Relaxed structures: Pnma Cr3C2(101) on C2/m BiS2(10-1)

3 cells of Cr3C2(101) on 2 of BiS2(10-1), with [010] along [010]; the film is strained by +0.8% and −3.9% in the plane and +1.3% along its normal. The learned potential PET-MAD placed the film on the substrate, for up to three pairs of terminations. DFT then relaxed up to 6 Å on each side of the interface, with the rest of the substrate held and the rest of the film rigid, and the same atoms of each slab alone.

The interface (32 Bi, 72 C, 108 Cr and 64 S atoms), relaxed in r2SCAN+rVV10:
276
Lattice="8.0466 0 0 0 12.7182 0 0 0 50.4" pbc="T T F"
S 4.004 5.043 6.55
S 8.027 5.043 6.55
Bi 0.012 1.277 6.729
Bi 4.036 1.277 6.729
S 4.008 11.675 7.301
S 8.032 11.675 7.301
Bi 1.976 6.071 7.931
Bi 6 6.071 7.931
S 4.017 8.27 7.914
S 8.041 8.27 7.914
S 2.025 1.565 8.531
S 6.048 1.565 8.531
S 2.011 3.389 9.442
S 6.034 3.389 9.442
S 0.005 9.079 9.82
S 4.028 9.079 9.82
Bi 2.012 11.151 9.889
Bi 6.036 11.151 9.889
S 0.001 5.838 10.483
S 4.024 5.838 10.483
S 0 0.152 10.956
S 4.024 0.152 10.956
Bi 4.022 3.402 11.482
Bi 8.046 3.402 11.482
Bi 2.012 7.021 12.052
Bi 6.035 7.021 12.052
S 2.012 10.306 12.444
S 6.035 10.306 12.444
S 2.012 4.579 12.992
S 6.035 4.579 12.992
Bi 0 11.963 13.412
Bi 4.023 11.963 13.412
S 2.012 1.344 13.544
S 6.035 1.344 13.544
S 0 7.094 14.069
S 4.023 7.094 14.069
S 0 8.923 14.999
S 4.023 8.923 14.999
S 2.012 1.956 15.524
S 6.035 1.956 15.524
Bi 0 4.054 15.656
Bi 4.023 4.054 15.656
S 2.012 11.439 16.076
S 6.035 11.439 16.076
S 2.012 5.711 16.625
S 6.035 5.711 16.625
Bi 2.012 8.997 17.016
Bi 6.035 8.997 17.016
Bi 0 12.555 17.716
Bi 4.023 12.555 17.716
S 0 3.122 18.108
S 4.023 3.122 18.108
S 0 10.113 18.656
S 4.023 10.113 18.656
Bi 2.012 4.78 19.076
Bi 6.035 4.78 19.076
S 0 6.878 19.208
S 4.023 6.878 19.208
S 2.012 12.629 19.733
S 6.035 12.629 19.733
S 2.012 1.739 20.663
S 6.035 1.739 20.663
S 0 7.49 21.189
S 4.023 7.49 21.189
Bi 2.012 9.588 21.32
Bi 6.035 9.588 21.32
S 0 4.255 21.74
S 4.023 4.255 21.74
S 0 11.246 22.289
S 4.023 11.246 22.289
Bi 0 1.813 22.68
Bi 4.023 1.813 22.68
Bi 6.097 5.556 23.228
Bi 2.149 5.597 23.374
S 2 8.695 23.8
S 6.053 8.691 23.759
S 5.998 3.037 24.217
S 2.044 2.986 24.364
Bi 8.031 10.343 24.737
Bi 4.034 10.464 24.772
S 5.971 12.508 24.775
S 2.075 12.375 24.873
S 0.005 5.563 25.127
S 4.093 5.736 25.353
S 7.651 7.317 26.17
S 4.003 7.506 26.422
Bi 5.611 1.661 26.54
Bi 2.406 1.514 26.653
Bi 1.725 6.709 27.742
S 6.983 9.298 28.03
S 2.385 9.888 28.127
S 4.853 12.252 28.191
S 7.918 12.431 28.211
S 0.916 3.684 28.267
Bi 6.569 5.231 28.359
S 3.662 4.972 29.015
Cr 6.428 11.216 29.523
Cr 0.971 8.746 29.707
Cr 1.073 11.247 29.658
Cr 3.548 11.248 29.666
C 3.623 2.013 29.903
C 6.327 2.056 29.872
Cr 3.56 8.756 29.91
Cr 6.332 8.707 29.99
C 0.977 2.003 30.11
Cr 4.991 0.651 30.183
Cr 7.672 0.66 30.213
Cr 7.664 3.33 30.239
Cr 2.333 3.37 30.155
Cr 2.307 0.643 30.271
Cr 4.966 3.303 30.302
C 4.967 9.954 30.456
C 7.717 9.971 30.586
Cr 4.952 5.811 30.743
Cr 2.359 5.874 30.729
C 2.262 9.905 30.689
Cr 7.641 5.887 30.759
C 0.964 7.197 31.036
C 3.653 7.216 31.12
C 6.294 7.159 31.183
C 6.335 12.358 31.288
C 6.325 4.446 31.43
C 0.964 4.54 31.425
C 0.957 12.376 31.363
C 3.658 12.396 31.359
C 3.63 4.424 31.529
Cr 3.662 1.906 32.033
Cr 6.325 1.903 32.041
Cr 2.274 8.237 31.964
Cr 4.964 8.243 32.025
Cr 7.692 8.261 31.965
Cr 3.649 10.523 32.043
Cr 6.332 10.515 32.007
Cr 0.942 1.961 32.079
Cr 0.961 10.552 32.078
Cr 2.284 4.02 32.834
Cr 4.995 4.024 32.847
Cr 7.667 4.031 32.815
Cr 2.305 12.598 32.82
Cr 5.002 12.583 32.786
Cr 7.651 12.591 32.795
Cr 0.963 6.273 32.986
Cr 3.625 6.267 32.988
Cr 6.334 6.265 32.999
C 4.989 10.292 33.434
C 7.653 10.307 33.449
C 2.31 2.079 33.496
C 4.986 2.08 33.499
C 7.649 2.09 33.511
C 2.308 10.314 33.476
C 4.978 7.346 34.011
C 2.292 7.351 34.013
C 7.673 7.35 34.011
Cr 0.959 8.85 33.954
Cr 3.631 8.844 33.958
Cr 6.327 8.847 33.959
C 0.956 4.427 34.4
C 3.642 4.416 34.395
C 6.331 4.417 34.387
Cr 0.959 1.081 34.585
Cr 3.641 1.081 34.585
Cr 6.324 1.081 34.585
Cr 0.959 11.241 34.695
Cr 3.641 11.241 34.695
Cr 6.323 11.241 34.695
Cr 2.303 5.669 35.127
Cr 4.985 5.669 35.127
Cr 7.667 5.669 35.127
Cr 2.304 3.116 35.248
Cr 4.986 3.116 35.248
Cr 7.668 3.116 35.248
C 2.3 12.491 35.428
C 4.982 12.491 35.428
C 7.665 12.491 35.428
C 0.959 9.537 35.831
C 3.641 9.537 35.831
C 6.323 9.537 35.831
Cr 2.3 8.068 35.915
Cr 4.982 8.068 35.915
Cr 7.664 8.068 35.915
C 0.961 2.121 36.338
C 3.643 2.121 36.338
C 6.325 2.121 36.338
C 0.96 6.604 36.406
C 3.642 6.604 36.406
C 6.324 6.604 36.406
Cr 2.301 10.605 36.844
Cr 4.984 10.605 36.844
Cr 7.666 10.605 36.844
Cr 0.961 0.171 36.943
Cr 3.643 0.171 36.943
Cr 6.325 0.171 36.943
Cr 0.959 4.332 36.987
Cr 3.641 4.332 36.987
Cr 6.323 4.332 36.987
Cr 2.302 2.233 37.81
Cr 4.984 2.233 37.81
Cr 7.667 2.233 37.81
Cr 2.301 6.388 37.852
Cr 4.984 6.388 37.852
Cr 7.666 6.388 37.852
Cr 0.96 8.666 37.947
Cr 3.642 8.666 37.947
Cr 6.325 8.666 37.947
C 2.301 12.668 38.386
C 4.984 12.668 38.386
C 7.666 12.668 38.386
C 2.3 4.435 38.459
C 4.982 4.435 38.459
C 7.664 4.435 38.459
Cr 0.961 11.205 38.878
Cr 3.643 11.205 38.878
Cr 6.326 11.205 38.878
C 2.302 9.735 38.959
C 4.984 9.735 38.959
C 7.666 9.735 38.959
C 0.96 6.788 39.396
C 3.642 6.788 39.396
C 6.325 6.788 39.396
Cr 0.959 0.88 39.636
Cr 3.642 0.88 39.636
Cr 6.324 0.88 39.636
Cr 0.96 3.428 39.581
Cr 3.642 3.428 39.581
Cr 6.324 3.428 39.581
Cr 2.301 8.056 40.067
Cr 4.983 8.056 40.067
Cr 7.666 8.056 40.067
Cr 2.301 5.461 40.168
Cr 4.984 5.461 40.168
Cr 7.666 5.461 40.168
C 2.301 2.131 40.419
C 4.983 2.131 40.419
C 7.665 2.131 40.419
C 0.959 11.891 40.793
C 3.641 11.891 40.793
C 6.324 11.891 40.793
Cr 2.3 10.408 40.877
Cr 4.982 10.408 40.877
Cr 7.664 10.408 40.877
C 0.961 4.509 41.353
C 3.643 4.509 41.353
C 6.325 4.509 41.353
C 0.959 8.947 41.49
C 3.641 8.947 41.49
C 6.323 8.947 41.49
Cr 2.302 0.31 41.797
Cr 4.985 0.31 41.797
Cr 7.667 0.31 41.797
Cr 0.96 6.719 41.836
Cr 3.642 6.719 41.836
Cr 6.325 6.719 41.836
Cr 0.96 2.573 41.999
Cr 3.643 2.573 41.999
Cr 6.325 2.573 41.999
Cr 2.303 4.805 42.734
Cr 4.985 4.805 42.734
Cr 7.667 4.805 42.734
Cr 2.299 8.563 42.819
Cr 4.981 8.563 42.819
Cr 7.663 8.563 42.819
Cr 0.958 10.89 42.904
Cr 3.64 10.89 42.904
Cr 6.322 10.89 42.904
C 2.3 2.012 43.234
C 4.982 2.012 43.234
C 7.665 2.012 43.234
C 2.3 6.661 43.237
C 4.982 6.661 43.237
C 7.664 6.661 43.237
C 2.299 12.01 43.657
C 4.981 12.01 43.657
C 7.663 12.01 43.657
Cr 0.958 0.689 43.829
Cr 3.64 0.689 43.829
Cr 6.322 0.689 43.829

The strained slab of Pnma Cr3C2(101) alone (72 C and 108 Cr atoms), relaxed in r2SCAN+rVV10:
180
Lattice="8.0466 0 0 0 12.7182 0 0 0 28" pbc="T T F"
C 7.654 9.971 6.402
Cr 0.911 11.289 6.99
Cr 6.35 11.288 6.99
Cr 3.63 11.366 7.028
C 0.952 2.058 7.214
C 3.63 2.067 7.225
C 6.309 2.058 7.214
Cr 3.63 8.721 7.151
Cr 0.892 8.774 7.171
Cr 6.368 8.774 7.171
Cr 2.296 0.69 7.478
Cr 4.964 0.69 7.478
Cr 7.654 0.673 7.504
C 2.273 9.978 7.609
C 4.987 9.978 7.608
Cr 2.288 3.305 7.734
Cr 4.973 3.305 7.734
Cr 7.654 3.286 7.729
Cr 2.277 5.925 8.113
Cr 4.984 5.925 8.114
Cr 7.654 5.89 8.152
C 3.63 7.264 8.319
C 0.93 7.246 8.357
C 6.33 7.246 8.357
C 0.949 4.526 8.625
C 6.312 4.526 8.625
C 3.631 4.551 8.623
C 0.949 12.429 8.639
C 3.63 12.416 8.639
C 6.311 12.429 8.639
Cr 0.996 10.519 9.213
Cr 6.264 10.519 9.214
Cr 0.95 1.85 9.343
Cr 6.311 1.85 9.343
Cr 3.63 1.85 9.345
Cr 2.284 8.313 9.251
Cr 4.976 8.313 9.251
Cr 7.654 8.324 9.279
Cr 3.63 10.482 9.255
Cr 2.292 4.017 10.095
Cr 4.97 4.017 10.095
Cr 7.654 4.015 10.101
Cr 7.653 12.547 10.117
Cr 2.292 12.56 10.1
Cr 4.968 12.56 10.1
Cr 0.945 6.28 10.236
Cr 3.631 6.285 10.22
Cr 6.316 6.28 10.236
C 7.653 10.313 10.576
C 2.289 10.333 10.673
C 4.97 10.333 10.673
C 2.29 2.086 10.78
C 4.97 2.086 10.78
C 7.653 2.081 10.779
Cr 0.958 8.866 11.233
Cr 3.63 8.858 11.235
Cr 6.301 8.866 11.233
C 2.289 7.366 11.254
C 4.972 7.366 11.254
C 7.654 7.371 11.27
C 0.95 4.411 11.621
C 3.632 4.413 11.619
C 6.313 4.411 11.621
Cr 0.947 1.083 11.847
Cr 3.63 1.083 11.847
Cr 6.312 1.083 11.847
Cr 0.947 11.243 11.957
Cr 3.629 11.243 11.957
Cr 6.311 11.243 11.957
Cr 2.291 5.67 12.389
Cr 4.973 5.67 12.389
Cr 7.655 5.67 12.389
Cr 2.292 3.118 12.51
Cr 4.974 3.118 12.51
Cr 7.656 3.118 12.51
C 2.288 12.493 12.69
C 4.971 12.493 12.69
C 7.653 12.493 12.69
C 0.947 9.539 13.094
C 3.629 9.539 13.094
C 6.311 9.539 13.094
Cr 2.288 8.069 13.177
Cr 4.97 8.069 13.177
Cr 7.652 8.069 13.177
C 0.949 2.122 13.6
C 3.631 2.122 13.6
C 6.314 2.122 13.6
C 0.948 6.606 13.668
C 3.63 6.606 13.668
C 6.312 6.606 13.668
Cr 2.289 10.607 14.106
Cr 4.972 10.607 14.106
Cr 7.654 10.607 14.106
Cr 0.949 0.172 14.205
Cr 3.631 0.172 14.205
Cr 6.314 0.172 14.205
Cr 0.947 4.333 14.249
Cr 3.629 4.333 14.249
Cr 6.311 4.333 14.249
Cr 2.29 2.235 15.072
Cr 4.973 2.235 15.072
Cr 7.655 2.235 15.072
Cr 2.29 6.39 15.114
Cr 4.972 6.39 15.114
Cr 7.654 6.39 15.114
Cr 0.948 8.668 15.209
Cr 3.63 8.668 15.209
Cr 6.313 8.668 15.209
C 2.289 12.669 15.648
C 4.972 12.669 15.648
C 7.654 12.669 15.648
C 2.288 4.436 15.721
C 4.97 4.436 15.721
C 7.652 4.436 15.721
Cr 0.949 11.206 16.14
Cr 3.631 11.206 16.14
Cr 6.314 11.206 16.14
C 2.29 9.737 16.221
C 4.972 9.737 16.221
C 7.654 9.737 16.221
C 0.948 6.79 16.658
C 3.631 6.79 16.658
C 6.313 6.79 16.658
Cr 0.948 3.43 16.843
Cr 3.63 3.43 16.843
Cr 6.312 3.43 16.843
Cr 0.948 0.881 16.898
Cr 3.63 0.881 16.898
Cr 6.312 0.881 16.898
Cr 2.289 8.058 17.329
Cr 4.972 8.058 17.329
Cr 7.654 8.058 17.329
Cr 2.29 5.463 17.43
Cr 4.972 5.463 17.43
Cr 7.654 5.463 17.43
C 2.289 2.133 17.681
C 4.971 2.133 17.681
C 7.653 2.133 17.681
Cr 2.288 10.409 18.139
Cr 4.97 10.409 18.139
Cr 7.652 10.409 18.139
C 0.947 11.893 18.055
C 3.63 11.893 18.055
C 6.312 11.893 18.055
C 0.949 4.511 18.616
C 3.631 4.511 18.616
C 6.314 4.511 18.616
C 0.947 8.949 18.753
C 3.629 8.949 18.753
C 6.311 8.949 18.753
Cr 2.291 0.312 19.059
Cr 4.973 0.312 19.059
Cr 7.655 0.312 19.059
Cr 0.948 6.72 19.098
Cr 3.63 6.72 19.098
Cr 6.313 6.72 19.098
Cr 0.949 2.575 19.261
Cr 3.631 2.575 19.261
Cr 6.313 2.575 19.261
Cr 2.291 4.807 19.996
Cr 4.973 4.807 19.996
Cr 7.655 4.807 19.996
Cr 2.287 8.564 20.081
Cr 4.969 8.564 20.081
Cr 7.652 8.564 20.081
Cr 0.946 10.891 20.166
Cr 3.628 10.891 20.166
Cr 6.31 10.891 20.166
C 2.288 2.013 20.496
C 4.971 2.013 20.496
C 7.653 2.013 20.496
C 2.288 6.662 20.499
C 4.97 6.662 20.499
C 7.652 6.662 20.499
C 2.287 12.011 20.919
C 4.969 12.011 20.919
C 7.652 12.011 20.919
Cr 0.946 0.691 21.091
Cr 3.628 0.691 21.091
Cr 6.311 0.691 21.091

The interface (32 Bi, 72 C, 108 Cr and 64 S atoms), relaxed in r2SCAN+rVV10:
276
Lattice="8.0466 0 0 0 12.7182 0 0 0 50.4" pbc="T T F"
S 4.004 5.043 6.577
S 8.027 5.043 6.577
Bi 0.012 1.277 6.756
Bi 4.036 1.277 6.756
S 4.008 11.675 7.328
S 8.032 11.675 7.328
S 4.017 8.27 7.941
S 8.041 8.27 7.941
Bi 1.976 6.071 7.958
Bi 6 6.071 7.958
S 2.025 1.565 8.559
S 6.048 1.565 8.559
S 2.011 3.389 9.469
S 6.034 3.389 9.469
S 0.005 9.079 9.847
S 4.028 9.079 9.847
Bi 2.012 11.151 9.916
Bi 6.036 11.151 9.916
S 0.001 5.838 10.51
S 4.024 5.838 10.51
S 0 0.152 10.984
S 4.024 0.152 10.984
Bi 4.022 3.402 11.509
Bi 8.046 3.402 11.509
Bi 2.012 7.021 12.079
Bi 6.035 7.021 12.079
S 2.012 10.306 12.471
S 6.035 10.306 12.471
S 2.012 4.579 13.019
S 6.035 4.579 13.019
Bi 0 11.963 13.44
Bi 4.023 11.963 13.44
S 2.012 1.344 13.571
S 6.035 1.344 13.571
S 0 7.094 14.097
S 4.023 7.094 14.097
S 0 8.923 15.026
S 4.023 8.923 15.026
S 2.012 1.956 15.552
S 6.035 1.956 15.552
Bi 0 4.054 15.683
Bi 4.023 4.054 15.683
S 2.012 11.439 16.104
S 6.035 11.439 16.104
S 2.012 5.711 16.652
S 6.035 5.711 16.652
Bi 2.012 8.997 17.044
Bi 6.035 8.997 17.044
Bi 0 12.555 17.743
Bi 4.023 12.555 17.743
S 0 3.122 18.135
S 4.023 3.122 18.135
S 0 10.113 18.683
S 4.023 10.113 18.683
Bi 2.012 4.78 19.104
Bi 6.035 4.78 19.104
S 0 6.878 19.235
S 4.023 6.878 19.235
S 2.012 12.629 19.761
S 6.035 12.629 19.761
S 2.012 1.739 20.69
S 6.035 1.739 20.69
S 0 7.49 21.216
S 4.023 7.49 21.216
Bi 2.012 9.588 21.348
Bi 6.035 9.588 21.348
S 0 4.255 21.768
S 4.023 4.255 21.768
S 0 11.246 22.316
S 4.023 11.246 22.316
Bi 0 1.813 22.707
Bi 4.023 1.813 22.707
Bi 1.997 5.316 23.428
Bi 6.025 5.308 23.398
S 2.027 8.612 23.77
S 6.074 8.643 23.787
S 1.995 2.895 24.373
S 6.034 2.892 24.362
Bi 3.971 10.206 24.683
Bi 0.002 10.389 24.774
S 1.994 12.31 24.789
S 4.054 5.506 25.373
S 6.255 12.414 25.381
S 8.006 5.511 25.519
S 3.974 7.409 26.173
S 7.97 7.358 26.509
Bi 2.759 0.862 26.868
S 6.708 0.434 27.277
S 3.912 11.411 27.593
Bi 1.946 6.402 27.925
Bi 5.501 3.229 28.158
Bi 5.691 6.746 28.405
S 6.923 10.424 28.417
S 0.061 3.432 28.865
S 2.852 3.464 28.859
S 2.651 8.673 28.913
Cr 5.434 12.131 29.213
Cr 2.812 12.081 29.442
Cr 0.059 12.099 29.478
C 1.42 0.709 29.705
C 4.138 0.775 29.717
C 6.782 0.634 29.93
C 6.931 9.756 30.003
C 1.394 6.136 30.229
C 4.131 6.139 30.186
C 6.895 6.169 30.318
C 4.225 10.949 30.309
C 1.424 10.974 30.273
Cr 5.461 1.815 30.525
Cr 0.106 1.859 30.489
Cr 2.782 1.852 30.477
Cr 1.449 4.155 30.556
Cr 4.086 4.178 30.62
Cr 6.859 4.197 30.619
Cr 1.464 8.011 30.74
Cr 4.104 8.009 30.673
Cr 6.814 8.072 30.777
Cr 0.093 10.32 31.491
Cr 5.522 10.338 31.481
Cr 2.796 10.398 31.517
Cr 5.45 6.021 31.631
Cr 2.802 6.086 31.559
Cr 4.155 12.595 31.628
Cr 0.125 6.055 31.678
Cr 1.428 12.594 31.66
Cr 6.834 12.551 31.708
C 0.11 3.917 32.049
C 5.474 3.886 31.985
C 2.794 3.938 32.053
C 0.125 8.347 32.147
C 2.795 8.373 32.12
C 5.455 8.357 32.095
Cr 1.448 2.443 32.531
Cr 4.13 2.432 32.544
C 2.795 0.942 32.646
Cr 6.823 2.435 32.56
C 0.109 0.949 32.684
C 5.477 0.937 32.669
C 6.83 10.725 33
C 1.46 10.678 33.073
C 4.149 10.668 33.056
Cr 1.471 7.372 33.269
Cr 4.128 7.367 33.25
Cr 6.808 7.359 33.275
Cr 1.47 4.787 33.429
Cr 4.126 4.785 33.417
Cr 6.818 4.783 33.428
Cr 2.804 11.95 33.746
Cr 5.475 11.943 33.784
Cr 0.122 11.953 33.775
Cr 0.121 9.402 33.883
Cr 2.804 9.396 33.886
Cr 5.473 9.397 33.875
C 0.114 6.055 34.067
C 2.802 6.056 34.086
C 5.476 6.052 34.065
C 1.457 3.076 34.486
C 4.141 3.078 34.486
C 6.819 3.076 34.491
Cr 0.116 1.618 34.568
Cr 2.797 1.612 34.555
Cr 5.478 1.615 34.561
C 1.458 8.383 34.994
C 4.141 8.383 34.994
C 6.823 8.383 34.994
C 1.457 0.149 35.062
C 4.139 0.149 35.062
C 6.821 0.149 35.062
Cr 0.117 4.15 35.5
Cr 2.799 4.15 35.5
Cr 5.481 4.15 35.5
Cr 1.458 6.433 35.6
Cr 4.141 6.433 35.6
Cr 6.823 6.433 35.6
Cr 1.456 10.594 35.643
Cr 4.138 10.594 35.643
Cr 6.821 10.594 35.643
Cr 0.117 8.496 36.467
Cr 2.8 8.496 36.467
Cr 5.482 8.496 36.467
Cr 0.117 12.651 36.508
Cr 2.799 12.651 36.508
Cr 5.481 12.651 36.508
Cr 1.457 2.211 36.603
Cr 4.14 2.211 36.603
Cr 6.822 2.211 36.603
C 0.117 6.212 37.043
C 2.799 6.212 37.043
C 5.481 6.212 37.043
C 0.115 10.697 37.115
C 2.797 10.697 37.115
C 5.48 10.697 37.115
Cr 1.458 4.749 37.534
Cr 4.141 4.749 37.534
Cr 6.823 4.749 37.534
C 0.117 3.28 37.616
C 2.799 3.28 37.616
C 5.482 3.28 37.616
C 1.458 0.322 38.028
C 4.14 0.322 38.028
C 6.822 0.322 38.028
Cr 1.457 9.703 38.206
Cr 4.139 9.703 38.206
Cr 6.821 9.703 38.206
Cr 1.456 7.145 38.317
Cr 4.138 7.145 38.317
Cr 6.821 7.145 38.317
Cr 0.118 1.572 38.748
Cr 2.8 1.572 38.748
Cr 5.482 1.572 38.748
Cr 0.119 11.738 38.87
Cr 2.801 11.738 38.87
Cr 5.483 11.738 38.87
C 0.115 8.395 39.05
C 2.797 8.395 39.05
C 5.48 8.395 39.05
C 1.456 5.436 39.449
C 4.138 5.436 39.449
C 6.821 5.436 39.449
Cr 0.115 3.946 39.502
Cr 2.797 3.946 39.502
Cr 5.479 3.946 39.502
C 1.458 10.733 39.952
C 4.141 10.733 39.952
C 6.823 10.733 39.952
C 1.457 2.483 40.103
C 4.139 2.483 40.103
C 6.822 2.483 40.103
Cr 0.116 6.529 40.491
Cr 2.798 6.529 40.491
Cr 5.48 6.529 40.491
Cr 1.455 0.262 40.619
Cr 4.137 0.262 40.619
Cr 6.82 0.262 40.619
Cr 1.457 8.771 40.563
Cr 4.139 8.771 40.563
Cr 6.821 8.771 40.563
Cr 0.116 10.888 41.415
Cr 2.798 10.888 41.415
Cr 5.481 10.888 41.415
Cr 0.116 2.299 41.546
Cr 2.798 2.299 41.546
Cr 5.481 2.299 41.546
Cr 1.456 4.551 41.472
Cr 4.138 4.551 41.472
Cr 6.821 4.551 41.472
C 0.116 8.364 41.971
C 2.798 8.364 41.971
C 5.481 8.364 41.971
C 0.116 0.363 42.093
C 2.798 0.363 42.093
C 5.481 0.363 42.093
C 0.116 5.609 42.449
C 2.798 5.609 42.449
C 5.48 5.609 42.449
Cr 1.457 6.992 42.558
Cr 4.139 6.992 42.558
Cr 6.822 6.992 42.558
Cr 1.456 9.455 43.028
Cr 4.138 9.455 43.028
Cr 6.82 9.455 43.028
C 1.459 2.65 43.259
C 4.141 2.65 43.259
C 6.824 2.65 43.259
Cr 1.456 12.089 43.255
Cr 4.139 12.089 43.255
Cr 6.821 12.089 43.255
Cr 0.118 3.982 43.459
Cr 2.8 3.982 43.459
Cr 5.482 3.982 43.459
C 0.115 10.71 43.528
C 2.797 10.71 43.528
C 5.479 10.71 43.528
Cr 0.118 1.336 43.801
Cr 2.8 1.336 43.801
Cr 5.483 1.336 43.801

The strained slab of Pnma Cr3C2(101) alone (72 C and 108 Cr atoms), relaxed in r2SCAN+rVV10:
180
Lattice="8.0466 0 0 0 12.7182 0 0 0 28" pbc="T T F"
Cr 0.141 12.132 6.947
Cr 2.824 12.132 6.947
Cr 5.506 12.132 6.947
C 1.482 0.823 7.096
C 4.165 0.823 7.096
C 6.847 0.823 7.096
C 1.482 10.782 7.444
C 4.165 10.782 7.444
C 6.847 10.782 7.444
C 1.483 6.126 7.499
C 4.165 6.126 7.499
C 6.847 6.126 7.499
Cr 0.141 1.933 7.853
Cr 2.824 1.933 7.853
Cr 5.506 1.933 7.853
Cr 1.482 4.252 7.923
Cr 4.165 4.253 7.923
Cr 6.847 4.253 7.923
Cr 1.483 7.958 8.006
Cr 4.165 7.958 8.006
Cr 6.847 7.958 8.006
Cr 0.141 10.214 8.674
Cr 2.823 10.214 8.674
Cr 5.506 10.214 8.674
Cr 0.141 6.095 8.956
Cr 2.824 6.095 8.956
Cr 5.506 6.095 8.956
Cr 1.482 12.515 8.982
Cr 4.165 12.515 8.982
Cr 6.847 12.515 8.982
C 0.141 3.893 9.244
C 2.824 3.893 9.244
C 5.506 3.893 9.244
C 0.141 8.271 9.375
C 2.824 8.271 9.375
C 5.506 8.271 9.375
Cr 1.482 2.406 9.867
Cr 4.165 2.406 9.866
Cr 6.847 2.406 9.867
C 0.141 0.911 9.958
C 2.824 0.911 9.958
C 5.506 0.911 9.958
C 1.482 10.69 10.254
C 4.165 10.69 10.254
C 6.847 10.69 10.254
Cr 1.483 7.353 10.581
Cr 4.165 7.353 10.581
Cr 6.847 7.353 10.581
Cr 1.483 4.753 10.683
Cr 4.165 4.753 10.683
Cr 6.847 4.753 10.683
Cr 0.141 9.397 11.129
Cr 2.824 9.397 11.129
Cr 5.506 9.397 11.129
Cr 0.141 11.916 11.116
Cr 2.823 11.916 11.116
Cr 5.505 11.916 11.116
C 0.142 6.013 11.365
C 2.824 6.013 11.365
C 5.506 6.013 11.365
C 1.482 3.076 11.788
C 4.165 3.076 11.788
C 6.847 3.076 11.788
Cr 0.141 1.607 11.852
Cr 2.824 1.607 11.852
Cr 5.506 1.607 11.852
C 1.483 8.385 12.284
C 4.165 8.385 12.284
C 6.848 8.385 12.284
C 1.482 0.15 12.352
C 4.164 0.15 12.352
C 6.846 0.15 12.352
Cr 0.141 4.151 12.79
Cr 2.824 4.151 12.79
Cr 5.506 4.151 12.79
Cr 1.483 6.434 12.89
Cr 4.165 6.434 12.89
Cr 6.848 6.434 12.89
Cr 1.481 10.595 12.934
Cr 4.163 10.595 12.934
Cr 6.846 10.595 12.934
Cr 0.142 8.497 13.757
Cr 2.825 8.497 13.757
Cr 5.507 8.497 13.757
Cr 0.142 12.652 13.799
Cr 2.824 12.652 13.799
Cr 5.506 12.652 13.799
Cr 1.482 2.212 13.893
Cr 4.165 2.212 13.893
Cr 6.847 2.212 13.893
C 0.141 6.214 14.333
C 2.824 6.214 14.333
C 5.506 6.214 14.333
C 0.14 10.699 14.405
C 2.822 10.699 14.405
C 5.505 10.699 14.405
Cr 1.483 4.751 14.824
Cr 4.166 4.751 14.824
Cr 6.848 4.751 14.824
C 0.142 3.281 14.906
C 2.824 3.281 14.906
C 5.506 3.281 14.906
C 1.482 0.323 15.318
C 4.165 0.323 15.318
C 6.847 0.323 15.318
Cr 1.482 9.704 15.497
Cr 4.164 9.704 15.497
Cr 6.846 9.704 15.497
Cr 1.481 7.146 15.607
Cr 4.163 7.146 15.607
Cr 6.846 7.146 15.607
Cr 0.143 1.574 16.038
Cr 2.825 1.574 16.038
Cr 5.507 1.574 16.038
Cr 0.144 11.739 16.16
Cr 2.826 11.739 16.16
Cr 5.508 11.739 16.16
C 0.14 8.396 16.34
C 2.822 8.396 16.34
C 5.505 8.396 16.34
C 1.481 5.438 16.739
C 4.163 5.438 16.739
C 6.846 5.438 16.739
Cr 0.14 3.947 16.792
Cr 2.822 3.947 16.792
Cr 5.504 3.947 16.792
C 1.483 10.734 17.242
C 4.166 10.734 17.242
C 6.848 10.734 17.242
C 1.482 2.485 17.393
C 4.164 2.485 17.393
C 6.846 2.485 17.393
Cr 0.141 6.53 17.781
Cr 2.823 6.53 17.781
Cr 5.505 6.53 17.781
Cr 1.48 0.263 17.909
Cr 4.162 0.263 17.909
Cr 6.845 0.263 17.909
Cr 1.482 8.772 17.853
Cr 4.164 8.772 17.853
Cr 6.846 8.772 17.853
Cr 0.141 10.889 18.705
Cr 2.823 10.889 18.705
Cr 5.505 10.889 18.705
Cr 0.141 2.3 18.836
Cr 2.823 2.3 18.836
Cr 5.506 2.3 18.836
Cr 1.481 4.552 18.763
Cr 4.163 4.552 18.763
Cr 6.846 4.552 18.763
C 0.141 8.365 19.261
C 2.823 8.365 19.261
C 5.506 8.365 19.261
C 0.141 0.364 19.383
C 2.823 0.364 19.383
C 5.506 0.364 19.383
C 0.141 5.61 19.739
C 2.823 5.61 19.739
C 5.505 5.61 19.739
Cr 1.482 6.993 19.848
Cr 4.165 6.993 19.848
Cr 6.847 6.993 19.848
Cr 1.48 9.457 20.318
Cr 4.163 9.457 20.318
Cr 6.845 9.457 20.318
C 1.484 2.651 20.55
C 4.167 2.651 20.55
C 6.849 2.651 20.55
Cr 1.481 12.09 20.546
Cr 4.164 12.09 20.546
Cr 6.846 12.09 20.546
Cr 0.143 3.983 20.749
Cr 2.825 3.983 20.749
Cr 5.507 3.983 20.749
C 0.14 10.711 20.818
C 2.822 10.711 20.818
C 5.504 10.711 20.818
Cr 0.143 1.338 21.091
Cr 2.825 1.338 21.091
Cr 5.508 1.338 21.091
